Relaxed crystal structures

PbI2 (Cccm), relaxed in r2SCAN+rVV10:
{"group": "Cccm", "cell": {"a": 8.978, "b": 12.673, "c": 9.119}, "sites": [["Pb", "4e", 0.25, 0.25, 0], ["Pb", "4a", 0, 0, 0.25], ["I", "8h", 0, 0.2551, 0.25], ["I", "8l", 0.2562, -0.0039, 0]]}

PbI2 (Pnnm), relaxed in r2SCAN+rVV10:
{"group": "Pnnm", "cell": {"a": 7.292, "b": 7.724, "c": 4.654}, "sites": [["Pb", "2a", 0, 0, 0], ["I", "4g", 0.2411, 0.35, 0]]}

CaPbS2 (Cmmm), relaxed in r2SCAN+rVV10:
{"group": "Cmmm", "cell": {"a": 8.238, "b": 23.285, "c": 8.236}, "sites": [["Pb", "4g", 0.251, 0, 0], ["Pb", "4f", 0.25, 0.25, 0.5], ["Pb", "8n", 0, 0.1255, 0.2507], ["Ca", "4h", 0.2517, 0, 0.5], ["Ca", "4e", 0.25, 0.25, 0], ["Ca", "8n", 0, 0.376, 0.2495], ["S", "4k", 0, 0, 0.2647], ["S", "4l", 0, 0.5, 0.2572], ["S", "8n", 0, 0.2537, 0.2391], ["S", "8p", 0.2606, 0.1275, 0], ["S", "8q", 0.2624, 0.122, 0.5]]}

BaPbS2 (Amm2), relaxed in r2SCAN+rVV10:
{"group": "Amm2", "cell": {"a": 8.737, "b": 8.715, "c": 12.405}, "sites": [["Pb", "4c", 0.2473, 0, 0.014], ["Pb", "4d", 0, 0.2539, 0.2514], ["Ba", "4c", 0.2435, 0, 0.5054], ["Ba", "4e", 0.5, 0.2531, 0.2579], ["S", "4d", 0, 0.2401, 0.0232], ["S", "4e", 0.5, 0.2438, 0.0084], ["S", "4c", 0.2446, 0, 0.2508], ["S", "4c", 0.2362, 0, 0.7587]]}

BaPbS2 (P21/c), relaxed in r2SCAN+rVV10:
{"group": "P2_1/c", "cell": {"a": 6.211, "b": 12.52, "c": 6.264, "beta": 91.8}, "sites": [["Ba", "4e", 0.0151, 0.1258, 0.2567], ["Pb", "4e", 0.4975, 0.1329, 0.7559], ["S", "4e", 0.055, 0.1237, 0.7571], ["S", "4e", 0.4851, 0.648, 0.1851]]}

BaPbS2 (C2/c), relaxed in r2SCAN+rVV10:
{"group": "C2/c", "cell": {"a": 8.846, "b": 8.835, "c": 7.691, "beta": 126.67}, "sites": [["Pb", "4e", 0, 0.1427, 0.25], ["Ba", "4e", 0, 0.6218, 0.25], ["S", "8f", 0.2367, 0.3544, 0.2585]]}
